Relaxed point defects in YSc3O6 (Ia-3)

Each is one defect in a periodic cell, named by the atoms that it adds and removes. Nearby atoms may have rearranged, and its site needn't be the most stable one. Unless it was free, the lattice is the bulk crystal's, which may come from another functional.

Mn in place of one Y atom (MnO48Sc24Y7, charge +2, atomic moments summing to 2.1 μB), loosely relaxed in r2SCAN:
80
Lattice="0 0 -10.0318 0 10.0318 0 10.0318 0 0" pbc="T T T"
Sc 7.572 2.122 -10.01
Sc 2.491 2.8 -9.978
O 8.729 8.814 -9.235
O 3.57 1.341 -9.008
O 6.533 3.682 -9.017
O 1.463 6.406 -9.017
O 9.233 1.3 -8.818
O 1.027 3.573 -8.692
O 6.045 6.54 -8.741
O 3.913 8.566 -8.717
O 1.216 9.231 -8.737
O 6.405 1.018 -8.57
O 8.711 6.116 -8.569
O 3.69 3.992 -8.54
Sc 0.026 7.575 -7.91
Sc 5.049 2.519 -7.835
Sc 7.903 10.003 -7.58
Sc 2.797 0.056 -7.542
Sc 7.234 5.033 -7.541
Sc 2.199 5.051 -7.516
Sc 0.056 2.493 -7.233
Sc 4.997 7.535 -7.245
O 1.341 1.028 -6.463
O 8.731 3.987 -6.545
O 3.69 6.058 -6.501
O 6.344 9.013 -6.542
O 1.016 6.534 -6.35
O 9.013 8.564 -6.411
O 3.991 1.494 -6.343
O 6.058 3.534 -6.345
O 8.564 1.318 -6.123
O 6.494 6.341 -6.064
O 1.495 3.692 -6.043
O 3.494 8.733 -6.049
Sc 7.51 7.833 -5.055
Y -0.001 0.002 -5.019
Y 5.016 0 -5.019
Sc 2.517 2.199 -4.984
Sc 7.535 2.79 -5.038
Y 5.013 5.014 -5.023
Y 10.029 5.011 -5.018
Sc 2.495 7.238 -5.003
O 6.537 1.297 -3.989
O 3.533 3.691 -3.977
O 8.532 6.338 -4
O 1.464 8.71 -3.92
O 9.01 3.492 -3.689
O 3.972 6.494 -3.695
O 6.036 8.534 -3.697
O 1.017 1.467 -3.626
O 8.689 9.002 -3.578
O 3.683 1.019 -3.5
O 6.34 3.973 -3.542
O 1.294 6.045 -3.499
Sc 5.031 2.496 -2.799
Sc 9.973 7.538 -2.802
Sc 2.122 0.024 -2.463
Sc 2.789 4.999 -2.501
Sc 7.832 4.98 -2.524
Sc 7.233 9.974 -2.497
Sc 4.979 7.512 -2.203
Sc 10.002 2.458 -2.131
O 1.318 3.913 -1.47
O 6.338 6.037 -1.503
O 3.622 9.014 -1.469
O 8.812 0.803 -1.307
O 6.113 1.467 -1.326
O 3.986 3.494 -1.301
O 9 6.458 -1.347
O 0.801 8.728 -1.224
O 8.562 3.622 -1.021
O 3.495 6.345 -1.024
O 6.459 8.689 -1.034
O 1.299 1.215 -0.802
Sc 7.538 7.233 -0.062
Mn 0 0.003 -0.004
Y 5.015 5.018 -0.001
Y 10.03 5.015 -0.007
Sc 2.454 7.902 -0.031
Y 5.017 10.03 -0.004

Mn in place of one Y atom (MnO48Sc24Y7, atomic moments summing to 3.9 μB), loosely relaxed in r2SCAN:
80
Lattice="0 0 -10.0318 0 10.0318 0 10.0318 0 0" pbc="T T T"
Sc 2.493 2.806 -10.028
O 8.58 8.7 -9.071
O 3.562 1.338 -9.007
O 6.527 3.678 -9.025
O 1.464 6.387 -9.017
O 9.203 1.293 -8.817
O 1.024 3.553 -8.706
O 6.032 6.516 -8.721
O 3.943 8.559 -8.713
O 1.251 9.135 -8.654
O 6.399 1.014 -8.576
O 8.707 6.046 -8.558
O 3.702 4.004 -8.53
Sc 10.026 7.561 -7.892
Sc 5.041 2.513 -7.845
Sc 7.883 9.978 -7.576
Sc 2.796 0.028 -7.546
Sc 2.195 5.039 -7.522
Sc 7.223 5.01 -7.54
Sc 0.04 2.482 -7.239
Sc 5.001 7.526 -7.227
O 1.34 1.027 -6.475
O 8.726 3.981 -6.531
O 3.686 6.052 -6.495
O 6.335 9.005 -6.526
O 9.013 8.546 -6.362
O 4.001 1.495 -6.342
O 6.05 3.532 -6.344
O 1.016 6.522 -6.344
O 8.569 1.319 -6.106
O 6.496 6.334 -6.052
O 1.49 3.691 -6.047
O 3.496 8.728 -6.042
Y 5.015 -0.001 -5.021
Y 10.031 0.002 -5.02
Sc 2.518 2.201 -5.004
Sc 7.54 2.799 -5.039
Y 5.014 5.016 -5.023
Y 10.03 5.013 -5.021
Sc 2.49 7.23 -5.002
Sc 7.509 7.83 -5.036
O 6.532 1.303 -3.997
O 3.534 3.696 -3.988
O 8.539 6.34 -3.993
O 1.458 8.711 -3.935
O 1.016 1.486 -3.679
O 9.01 3.509 -3.695
O 3.979 6.496 -3.695
O 6.027 8.535 -3.698
O 8.69 9.003 -3.567
O 3.694 1.025 -3.516
O 6.34 3.979 -3.547
O 1.299 6.05 -3.511
Sc 5.027 2.503 -2.811
Sc 9.988 7.549 -2.8
Sc 2.144 0.053 -2.466
Sc 2.802 5.02 -2.503
Sc 7.832 4.99 -2.518
Sc 7.234 10.003 -2.495
Sc 4.987 7.518 -2.196
Sc 0.001 2.469 -2.149
O 1.32 3.985 -1.482
O 6.325 6.026 -1.51
O 3.629 9.016 -1.465
O 8.779 0.894 -1.386
O 6.085 1.469 -1.328
O 3.996 3.517 -1.319
O 9.003 6.477 -1.335
O 0.826 8.738 -1.222
O 1.449 1.332 -0.971
O 8.564 3.643 -1.024
O 3.503 6.35 -1.016
O 6.466 8.693 -1.034
Mn 0 0 -0.003
Y 5.014 -0.001 -0.003
Sc 7.583 2.121 -0.002
Y 5.016 5.015 -0.001
Y 10.029 5.015 -0.003
Sc 7.535 7.225 -0.013
Sc 2.446 7.907 -0.007

Mn in place of one Y atom (MnO48Sc24Y7, charge -2, atomic moments summing to 2.1 μB), loosely relaxed in r2SCAN:
80
Lattice="0 0 -10.0318 0 10.0318 0 10.0318 0 0" pbc="T T T"
Sc 2.47 2.793 -10.029
Sc 2.454 7.894 -10.023
O 8.634 8.735 -9.098
O 3.547 1.329 -9.014
O 6.513 3.684 -9.023
O 1.486 6.339 -9.023
O 9.092 1.397 -8.775
O 1.023 3.55 -8.704
O 6.041 6.519 -8.727
O 3.999 8.552 -8.712
O 6.37 1.01 -8.565
O 8.708 6.049 -8.562
O 3.7 3.999 -8.533
O 1.342 9.01 -8.53
Sc 0.024 7.563 -7.887
Sc 5.031 2.508 -7.849
Sc 7.901 10.01 -7.601
Sc 2.193 5.023 -7.521
Sc 7.216 5.017 -7.542
Sc 2.803 10.028 -7.548
Sc 0.013 2.47 -7.248
Sc 5.018 7.529 -7.222
O 1.335 1.023 -6.479
O 8.724 3.992 -6.538
O 3.694 6.04 -6.501
O 6.342 9.012 -6.524
O 9.02 8.548 -6.366
O 4.008 1.501 -6.334
O 6.043 3.533 -6.346
O 1.021 6.508 -6.339
O 8.56 1.319 -6.077
O 1.493 3.692 -6.033
O 6.5 6.336 -6.045
O 3.512 8.717 -6.03
Y 5.016 0.001 -5.021
Y 10.03 0.001 -5.019
Sc 2.51 2.186 -5.004
Sc 7.531 2.81 -5.033
Y 5.014 5.015 -5.022
Y 10.03 5.014 -5.019
Sc 2.497 7.217 -5.008
Sc 7.518 7.847 -5.037
O 6.517 1.313 -4.009
O 3.529 3.695 -3.995
O 8.535 6.34 -4.009
O 1.47 8.71 -3.964
O 1.009 1.485 -3.675
O 9.006 3.521 -3.703
O 3.986 6.496 -3.693
O 6.019 8.528 -3.705
O 8.694 9.008 -3.561
O 3.685 1.018 -3.518
O 6.336 3.991 -3.54
O 1.303 6.039 -3.502
Sc 5.01 2.5 -2.821
Sc 10.016 7.562 -2.792
Sc 7.227 0.002 -2.493
Sc 2.81 5.013 -2.499
Sc 7.839 5.007 -2.52
Sc 2.123 0.021 -2.441
Sc 10.003 2.467 -2.154
Sc 4.997 7.522 -2.187
O 8.686 1.021 -1.511
O 1.319 3.981 -1.479
O 6.329 6.03 -1.508
O 3.657 9.021 -1.476
O 6.028 1.479 -1.329
O 3.989 3.511 -1.314
O 9.005 6.481 -1.336
O 0.937 8.633 -1.265
O 8.541 3.69 -1.016
O 3.513 6.345 -1.018
O 6.482 8.703 -1.027
O 1.395 1.296 -0.942
Mn 10.03 -0.001 -0.004
Sc 7.574 2.134 -0.016
Y 5.014 5.017 -0.003
Y 10.029 5.015 -0.004
Sc 7.558 7.238 -0.012
Y 5.015 10.03 -0.003

Mn in place of one Y atom (MnO96Sc48Y15, charge -1, atomic moments summing to 4.7 μB), relaxed in r2SCAN:
160
Lattice="-10.0318 -10.0318 0 -10.0318 0 -10.0318 0 -10.0318 -10.0318" pbc="T T T"
O -11.492 -11.345 -19.07
O -14.022 -13.556 -18.745
O -16.363 -16.065 -18.569
Sc -12.843 -15.039 -17.56
Sc -12.185 -10.039 -17.604
Sc -10.034 -7.548 -17.273
Sc -15.038 -12.533 -17.249
O -16.367 -14.016 -16.529
O -13.715 -11.051 -16.539
O -8.701 -9.002 -16.518
O -16.065 -18.569 -16.363
O -14.016 -16.529 -16.367
O -11.046 -11.514 -16.379
O -18.569 -16.363 -16.065
O -13.559 -13.724 -16.069
O -11.512 -8.709 -16.075
Sc -12.537 -12.224 -15.059
Y -10.032 -10.028 -15.053
Sc -12.533 -17.249 -15.038
Y -15.049 -15.049 -15.049
Sc -17.56 -12.843 -15.04
Sc -7.52 -7.826 -15.048
O -13.556 -18.745 -14.022
O -16.529 -16.367 -14.016
O -11.519 -13.724 -14.025
O -8.55 -11.353 -14.024
O -13.561 -8.712 -14.026
O -11.051 -16.539 -13.715
O -16.069 -13.56 -13.723
O -14.025 -11.519 -13.724
O -9.008 -8.548 -13.72
O -11.053 -6.506 -13.728
O -13.723 -16.069 -13.56
O -18.745 -14.022 -13.556
O -8.712 -14.026 -13.561
O -11.354 -11.053 -13.564
O -6.336 -9.011 -13.557
Sc -10.034 -12.542 -12.85
Sc -15.039 -17.56 -12.843
Sc -12.224 -15.059 -12.537
Sc -17.249 -15.038 -12.533
Sc -12.85 -10.034 -12.542
Sc -7.832 -10.033 -12.541
Sc -2.791 -10.03 -12.516
Sc -12.237 -5.015 -12.543
Sc -10.039 -17.604 -12.186
Sc -15.059 -12.537 -12.224
Sc -5.015 -12.543 -12.237
Sc -10.031 -7.523 -12.232
O -11.345 -19.07 -11.492
O -8.709 -16.075 -11.512
O -13.724 -14.026 -11.519
O -6.343 -11.055 -11.515
O -16.379 -11.045 -11.514
O -11.353 -9.012 -11.518
O -8.71 -6.039 -11.514
O -11.053 -13.565 -11.354
O -9.013 -11.518 -11.353
O -3.989 -8.552 -11.354
O -14.024 -8.549 -11.353
O -6.037 -6.502 -11.351
O -11.061 -3.546 -11.363
O -19.071 -11.492 -11.345
O -16.539 -13.715 -11.051
O -6.506 -13.728 -11.053
O -13.564 -11.354 -11.053
O -3.546 -11.363 -11.062
O -8.545 -8.71 -11.051
O -11.515 -6.343 -11.056
O -11.513 -16.379 -11.046
Sc -7.548 -17.273 -10.033
Y -10.027 -15.053 -10.032
Sc -12.542 -12.85 -10.033
Sc -17.604 -12.185 -10.039
Sc -7.523 -12.232 -10.031
Y -15.053 -10.032 -10.028
Y -10.032 -10.032 -10.032
Y -5.01 -10.031 -10.036
Sc -2.459 -7.878 -10.025
Sc -12.541 -7.832 -10.033
Sc -7.522 -7.213 -10.03
Y -10.036 -5.01 -10.032
Y -5.016 -5.016 -10.032
Sc -12.515 -2.79 -10.031
O -8.549 -13.72 -9.008
O -11.518 -11.353 -9.013
O -16.518 -8.701 -9.002
O -6.499 -8.71 -9.011
O -13.557 -6.336 -9.011
O -3.525 -6.348 -9.013
O -8.55 -3.684 -9.018
O -9.002 -16.518 -8.701
O -14.026 -13.561 -8.712
O -16.075 -11.512 -8.71
O -6.039 -11.514 -8.71
O -0.993 -8.571 -8.718
O -11.051 -8.545 -8.71
O -9.011 -6.499 -8.71
O -3.684 -9.018 -8.55
O -11.354 -3.989 -8.552
O -8.718 -0.993 -8.572
O -11.353 -14.024 -8.55
O -8.71 -11.051 -8.546
O -13.72 -9.009 -8.548
O -6.339 -6.038 -8.545
Sc -10.025 -2.459 -7.878
Sc -10.032 -12.541 -7.832
Sc -15.048 -7.521 -7.826
Sc -5.004 -7.527 -7.84
Sc -7.826 -15.048 -7.52
Sc -17.273 -10.033 -7.548
Sc -12.232 -10.031 -7.523
Sc -7.213 -10.03 -7.522
Sc -7.84 -5.004 -7.527
Sc -2.815 -5.026 -7.53
Sc -10.03 -7.521 -7.213
Sc -5.024 -2.504 -7.221
O -13.728 -11.053 -6.506
O -8.71 -9.011 -6.499
O -11.351 -6.037 -6.503
O -1.319 -6.041 -6.508
O -6.34 -3.994 -6.504
O -9.011 -13.557 -6.336
O -11.055 -11.515 -6.343
O -6.038 -8.545 -6.339
O -3.995 -6.504 -6.34
O -9.013 -3.524 -6.348
O -6.502 -11.351 -6.038
O -11.514 -8.71 -6.039
O -8.545 -6.339 -6.038
O -3.535 -3.697 -6.047
O -6.507 -1.319 -6.042
Sc -12.543 -12.237 -5.016
Y -10.031 -10.036 -5.01
Y -5.016 -10.032 -5.016
Sc -7.527 -7.84 -5.004
Sc -2.504 -7.221 -5.024
Y -10.032 -5.016 -5.016
Y -5.015 -5.015 -5.015
Y 0 -5.016 -5.016
Sc -7.53 -2.815 -5.026
Y -5.016 0 -5.016
O -8.552 -11.354 -3.989
O -6.504 -6.34 -3.995
O -1.495 -3.701 -3.999
O -9.018 -8.55 -3.684
O -6.047 -3.535 -3.697
O -3.999 -1.495 -3.701
O -11.363 -11.061 -3.545
O -6.348 -9.013 -3.525
O -3.697 -6.048 -3.535
Sc -10.03 -12.515 -2.791
Sc -5.026 -7.53 -2.815
Sc -7.878 -10.025 -2.459
Sc -7.221 -5.024 -2.504
O -3.701 -3.999 -1.495
O -6.042 -6.508 -1.319
O -8.571 -8.719 -0.993
Y -5.016 -5.016 0
Mn 0 0 0

Mn in place of one Y atom (MnO96Sc48Y15, charge +1, atomic moments summing to 2.9 μB), relaxed in r2SCAN:
160
Lattice="-10.0318 -10.0318 0 -10.0318 0 -10.0318 0 -10.0318 -10.0318" pbc="T T T"
O -11.325 -11.258 -19.255
O -14.012 -13.539 -18.76
O -16.379 -16.07 -18.576
Sc -12.839 -15.029 -17.562
Sc -12.16 -10.06 -17.602
Sc -15.046 -12.535 -17.255
Sc -9.983 -7.542 -17.261
O -13.71 -11.047 -16.56
O -16.371 -14.016 -16.526
O -8.696 -9.015 -16.512
O -16.07 -18.575 -16.379
O -14.017 -16.526 -16.371
O -11.05 -11.503 -16.441
O -18.575 -16.379 -16.07
O -13.566 -13.721 -16.082
O -11.507 -8.711 -16.148
Sc -12.545 -12.23 -15.067
Sc -12.535 -17.255 -15.046
Y -15.047 -15.047 -15.047
Sc -17.562 -12.839 -15.03
Y -10.037 -10.031 -15.05
Sc -7.514 -7.831 -15.032
O -13.539 -18.759 -14.012
O -16.526 -16.371 -14.017
O -11.529 -13.734 -14.033
O -8.56 -11.357 -14.027
O -13.549 -8.718 -14.037
O -11.047 -16.56 -13.71
O -16.081 -13.566 -13.722
O -14.033 -11.529 -13.735
O -9.012 -8.553 -13.725
O -11.053 -6.51 -13.735
O -13.721 -16.081 -13.567
O -11.362 -11.063 -13.588
O -6.329 -9.01 -13.555
O -18.76 -14.012 -13.539
O -8.718 -14.036 -13.55
Sc -10.038 -12.546 -12.851
Sc -15.029 -17.562 -12.84
Sc -12.233 -5.032 -12.55
Sc -12.23 -15.066 -12.545
Sc -17.255 -15.046 -12.536
Sc -2.803 -10.081 -12.522
Sc -12.85 -10.038 -12.546
Sc -7.835 -10.034 -12.538
Sc -10.06 -17.601 -12.16
Sc -15.066 -12.545 -12.231
Sc -5.032 -12.55 -12.233
Sc -10.03 -7.525 -12.23
O -8.711 -16.147 -11.508
O -13.734 -14.033 -11.53
O -6.339 -11.052 -11.511
O -16.441 -11.05 -11.503
O -11.354 -9.015 -11.523
O -8.707 -6.037 -11.504
O -11.063 -13.588 -11.363
O -9.016 -11.523 -11.354
O -14.026 -8.56 -11.357
O -3.917 -8.556 -11.353
O -11.049 -3.552 -11.368
O -11.258 -19.253 -11.325
O -19.254 -11.325 -11.259
O -6.028 -6.514 -11.347
O -11.503 -16.44 -11.051
O -6.51 -13.734 -11.054
O -13.588 -11.363 -11.064
O -11.511 -6.339 -11.053
O -16.56 -13.709 -11.048
O -3.552 -11.367 -11.05
O -8.541 -8.71 -11.049
Sc -17.601 -12.16 -10.061
Sc -12.521 -2.803 -10.081
Sc -7.543 -17.261 -9.984
Y -10.031 -15.049 -10.038
Sc -12.545 -12.85 -10.038
Sc -7.526 -12.229 -10.03
Y -15.049 -10.037 -10.032
Y -10.032 -10.032 -10.032
Y -5.014 -10.027 -10.033
Sc -2.462 -7.904 -10.005
Sc -12.538 -7.835 -10.035
Sc -7.518 -7.214 -10.027
Y -10.032 -5.014 -10.027
Y -5.016 -5.016 -10.032
O -8.553 -13.724 -9.012
O -11.523 -11.354 -9.016
O -16.511 -8.696 -9.015
O -6.476 -8.701 -9.002
O -3.504 -6.354 -9.017
O -13.554 -6.329 -9.011
O -8.561 -3.623 -9.014
O -0.809 -8.739 -8.806
O -9.015 -16.512 -8.697
O -14.036 -13.549 -8.719
O -16.147 -11.507 -8.712
O -6.037 -11.504 -8.708
O -11.048 -8.541 -8.71
O -9.001 -6.476 -8.702
O -8.806 -0.81 -8.74
O -11.357 -14.026 -8.561
O -13.724 -9.012 -8.554
O -3.623 -9.014 -8.562
O -11.353 -3.917 -8.557
O -8.71 -11.049 -8.542
O -6.329 -6.031 -8.535
Sc -10.004 -2.462 -7.905
Sc -10.034 -12.538 -7.835
Sc -15.032 -7.514 -7.832
Sc -4.997 -7.519 -7.834
Sc -7.831 -15.032 -7.515
Sc -17.261 -9.983 -7.543
Sc -12.229 -10.03 -7.526
Sc -7.214 -10.026 -7.519
Sc -7.834 -4.997 -7.52
Sc -2.809 -5.018 -7.53
Sc -10.026 -7.518 -7.214
Sc -5.035 -2.502 -7.226
O -13.735 -11.053 -6.51
O -8.701 -9.001 -6.477
O -1.304 -6.051 -6.526
O -11.346 -6.027 -6.515
O -6.343 -3.982 -6.498
O -9.017 -3.504 -6.355
O -9.011 -13.554 -6.33
O -11.052 -11.511 -6.34
O -6.031 -8.535 -6.33
O -3.983 -6.498 -6.343
O -6.525 -1.304 -6.052
O -6.514 -11.346 -6.028
O -11.504 -8.707 -6.038
O -8.535 -6.329 -6.031
O -3.538 -3.693 -6.048
Sc -12.55 -12.233 -5.033
Y -10.027 -10.032 -5.015
Y -5.016 -10.032 -5.017
Sc -7.519 -7.834 -4.998
Sc -2.502 -7.225 -5.036
Y -10.032 -5.016 -5.016
Y -5.017 -5.017 -5.018
Y 0 -5.016 -5.016
Sc -7.529 -2.809 -5.019
Y -5.016 0 -5.017
O -6.498 -6.342 -3.983
O -1.489 -3.685 -3.995
O -8.557 -11.353 -3.918
O -6.047 -3.538 -3.693
O -3.994 -1.488 -3.686
O -11.367 -11.049 -3.552
O -9.014 -8.561 -3.624
O -6.354 -9.017 -3.505
O -3.693 -6.048 -3.539
Sc -10.081 -12.521 -2.803
Sc -5.018 -7.529 -2.81
Sc -7.905 -10.004 -2.463
Sc -7.225 -5.035 -2.503
O -3.685 -3.994 -1.489
O -6.052 -6.525 -1.305
O -8.739 -8.806 -0.809
Y -5.016 -5.016 -0.001
Mn 0 0.001 0

Co in place of one Sc atom (CoO48Sc23Y8, charge +4, atomic moments summing to 2 μB), loosely relaxed in r2SCAN:
80
Lattice="0 0 -10.0318 0 10.0318 0 10.0318 0 0" pbc="T T T"
Y 0.045 0.04 -10.011
Y 5.021 0.019 -10.023
Sc 7.529 2.214 -10.03
O 6.521 3.711 -8.992
O 1.48 6.397 -8.984
O 8.623 8.723 -8.999
O 3.218 1.14 -8.868
O 6.004 6.554 -8.753
O 8.996 1.494 -8.718
O 1.01 3.579 -8.721
O 3.936 8.7 -8.554
O 6.311 1.041 -8.544
O 3.701 3.918 -8.55
O 8.7 6.06 -8.538
O 1.457 9.104 -8.428
Sc 5.086 2.549 -7.797
Sc 10.022 7.498 -7.791
Co 2.803 0.009 -7.526
Sc 2.209 5.016 -7.53
Sc 7.253 5.018 -7.526
Sc 7.831 10.023 -7.527
Sc 10.018 2.535 -7.264
Sc 5.091 7.475 -7.251
O 1.458 0.925 -6.63
O 3.947 1.33 -6.481
O 8.702 3.97 -6.511
O 3.7 6.112 -6.5
O 6.305 8.99 -6.509
O 6.008 3.478 -6.299
O 1.008 6.445 -6.328
O 8.997 8.537 -6.334
O 3.207 8.898 -6.176
O 8.62 1.306 -6.057
O 1.484 3.624 -6.07
O 6.52 6.32 -6.062
Sc 2.536 2.194 -5.011
Sc 7.541 2.771 -5.025
Y 5.029 5.041 -5.001
Y 10.031 4.972 -5.009
Sc 2.445 7.158 -4.995
Sc 7.535 7.812 -5.018
Y 0.038 9.988 -5.036
Y 5.026 10.009 -5.021
O 6.491 1.289 -4.018
O 3.529 3.695 -4.014
O 8.553 6.327 -3.987
O 1.54 8.7 -3.979
O 1.041 1.496 -3.748
O 8.987 3.494 -3.692
O 3.977 6.526 -3.7
O 6.045 8.538 -3.699
O 3.703 1.016 -3.573
O 6.335 3.975 -3.518
O 1.322 6.037 -3.54
O 8.738 9.008 -3.535
Sc 5.013 2.501 -2.82
Sc 0 7.519 -2.789
Sc 2.818 5.02 -2.51
Sc 7.814 5.025 -2.508
Sc 2.234 10.03 -2.504
Sc 7.23 10.024 -2.508
Sc 0.008 2.504 -2.226
Sc 5.01 7.53 -2.198
O 8.739 1.023 -1.485
O 1.323 3.995 -1.478
O 6.334 6.056 -1.499
O 3.7 9.015 -1.44
O 6.042 1.491 -1.32
O 3.977 3.505 -1.322
O 8.993 6.529 -1.323
O 1.039 8.54 -1.279
O 1.537 1.331 -1.043
O 8.55 3.702 -1.036
O 3.531 6.341 -1.008
O 6.485 8.74 -0.999
Sc 2.446 2.866 -0.025
Y 5.024 4.996 -0.018
Y -0.001 5.058 -0.008
Sc 7.542 7.258 -0.003
Sc 2.526 7.836 -0.005

Co in place of one Sc atom (CoO48Sc23Y8, charge -2, atomic moments summing to 2 μB), loosely relaxed in r2SCAN:
80
Lattice="0 0 -10.0318 0 10.0318 0 10.0318 0 0" pbc="T T T"
Y 0.02 0.021 -10.017
Y 5.012 5.054 -10.029
Sc 2.506 7.832 -10.017
Y 4.975 9.995 -9.941
O 3.696 1.496 -9.172
O 6.497 3.7 -9.036
O 1.485 6.318 -9.024
O 8.533 8.721 -9.021
O 4.06 8.335 -8.793
O 9.005 1.499 -8.715
O 1.026 3.537 -8.717
O 6.097 6.474 -8.696
O 3.689 4.07 -8.553
O 8.733 6.035 -8.556
O 1.287 8.971 -8.604
O 6.36 1.018 -8.532
Sc 4.972 2.503 -7.865
Sc 0.032 7.538 -7.829
Sc 7.841 0.002 -7.526
Sc 2.183 5.016 -7.529
Sc 7.226 5.016 -7.528
Sc 0.02 2.508 -7.222
Sc 5.007 7.519 -7.207
Co 2.384 9.563 -7.115
O 1.312 1.104 -6.515
O 8.731 3.998 -6.498
O 3.679 6.019 -6.5
O 6.345 9.016 -6.521
O 6.102 3.583 -6.366
O 1.002 6.462 -6.341
O 8.978 8.522 -6.345
O 4.101 1.714 -6.224
O 8.549 1.307 -6.038
O 1.487 3.718 -6.028
O 6.498 6.342 -6.024
O 3.64 8.639 -5.943
Y 5.014 0.068 -5.089
Sc 2.512 2.202 -5.056
Y 0.084 9.987 -5.093
Sc 7.531 2.815 -5.039
Y 5.002 4.99 -5.039
Y 10.027 5.011 -5.007
Sc 2.502 7.223 -5.045
Sc 7.506 7.847 -5.013
O 6.508 1.341 -3.991
O 3.516 3.701 -3.983
O 8.532 6.338 -3.99
O 1.494 8.691 -3.95
O 1.011 1.459 -3.697
O 9 3.526 -3.695
O 4.005 6.489 -3.701
O 6.026 8.589 -3.705
O 8.715 9.018 -3.556
O 3.695 1.017 -3.524
O 6.327 3.992 -3.532
O 1.31 6.047 -3.532
Sc 5.008 2.498 -2.804
Sc 10.028 7.544 -2.816
Sc 2.198 0.009 -2.506
Sc 7.203 0.003 -2.512
Sc 2.818 5.028 -2.522
Sc 7.818 5.014 -2.513
Sc 0.001 2.489 -2.213
Sc 5.002 7.549 -2.217
O 8.705 1.018 -1.483
O 1.307 4.002 -1.523
O 6.333 6.052 -1.501
O 3.686 9.02 -1.482
O 6.028 1.456 -1.319
O 4.007 3.582 -1.344
O 9.008 6.495 -1.328
O 0.999 8.562 -1.326
O 1.479 1.341 -1.031
O 8.534 3.69 -1.031
O 3.52 6.346 -1.049
O 6.502 8.707 -1.029
Sc 7.5 2.189 -0.004
Sc 2.542 2.833 -0.006
Y 10.03 5.004 -0.007
Sc 7.533 7.22 0.001

Co in place of one Sc atom (CoO48Sc23Y8, charge -4), loosely relaxed in r2SCAN:
80
Lattice="0 0 -10.0318 0 10.0318 0 10.0318 0 0" pbc="T T T"
Sc 2.556 2.802 -10.007
Y 0.004 4.98 -10.011
Y 5.012 5.065 -10.003
Sc 7.557 7.204 -10.018
Y 0.046 0.062 -9.933
Y 4.983 9.961 -9.917
O 3.717 1.47 -9.15
O 1.545 6.234 -9.074
O 6.488 3.701 -9.034
O 8.522 8.714 -9.046
O 4.15 8.215 -8.892
O 8.891 1.622 -8.771
O 1.408 8.786 -8.788
O 1.051 3.515 -8.697
O 6.148 6.439 -8.68
O 6.355 0.995 -8.517
O 3.706 4.048 -8.541
O 8.761 6.035 -8.549
Sc 4.994 2.486 -7.855
Sc 0.053 7.619 -7.798
Sc 7.942 0 -7.525
Sc 2.2 5.014 -7.524
Sc 7.25 5.015 -7.525
Co 1.307 10.03 -7.524
Sc 0.053 2.413 -7.25
Sc 4.996 7.544 -7.199
O 8.759 3.995 -6.5
O 3.705 5.986 -6.51
O 6.353 9.033 -6.535
O 6.145 3.593 -6.372
O 1.049 6.513 -6.353
O 1.407 1.243 -6.261
O 8.89 8.408 -6.277
O 4.148 1.812 -6.162
O 8.523 1.317 -6.005
O 1.542 3.792 -5.977
O 6.489 6.331 -6.013
O 3.715 8.561 -5.905
Y 4.984 0.073 -5.135
Y 5.011 4.965 -5.05
Y 0.045 9.97 -5.115
Sc 2.535 2.249 -4.973
Sc 7.555 2.826 -5.036
Y 0.005 5.046 -5.038
Sc 2.553 7.227 -5.045
Sc 7.463 7.834 -4.994
O 6.51 1.344 -3.986
O 8.524 6.331 -3.981
O 1.497 8.69 -3.997
O 3.564 3.718 -3.922
O 9.033 3.546 -3.697
O 4.029 6.47 -3.708
O 5.996 8.62 -3.693
O 0.994 1.44 -3.633
O 3.697 1.023 -3.511
O 6.35 3.989 -3.528
O 1.318 6.04 -3.514
O 8.699 9.003 -3.531
Sc 5.023 2.483 -2.797
Sc 0.003 7.55 -2.822
Sc 2.175 0.001 -2.51
Sc 7.197 0 -2.509
Sc 2.824 5.013 -2.51
Sc 7.839 5.014 -2.51
Sc 0.002 2.479 -2.195
Sc 5.021 7.547 -2.221
O 8.698 1.028 -1.484
O 1.319 3.988 -1.504
O 6.351 6.041 -1.493
O 3.696 9.009 -1.509
O 0.995 8.592 -1.385
O 5.997 1.412 -1.326
O 4.03 3.56 -1.312
O 9.035 6.481 -1.322
O 3.564 6.311 -1.1
O 1.498 1.34 -1.019
O 8.524 3.699 -1.037
O 6.509 8.688 -1.033
Sc 7.464 2.197 -0.023
Sc 2.535 7.779 -0.046
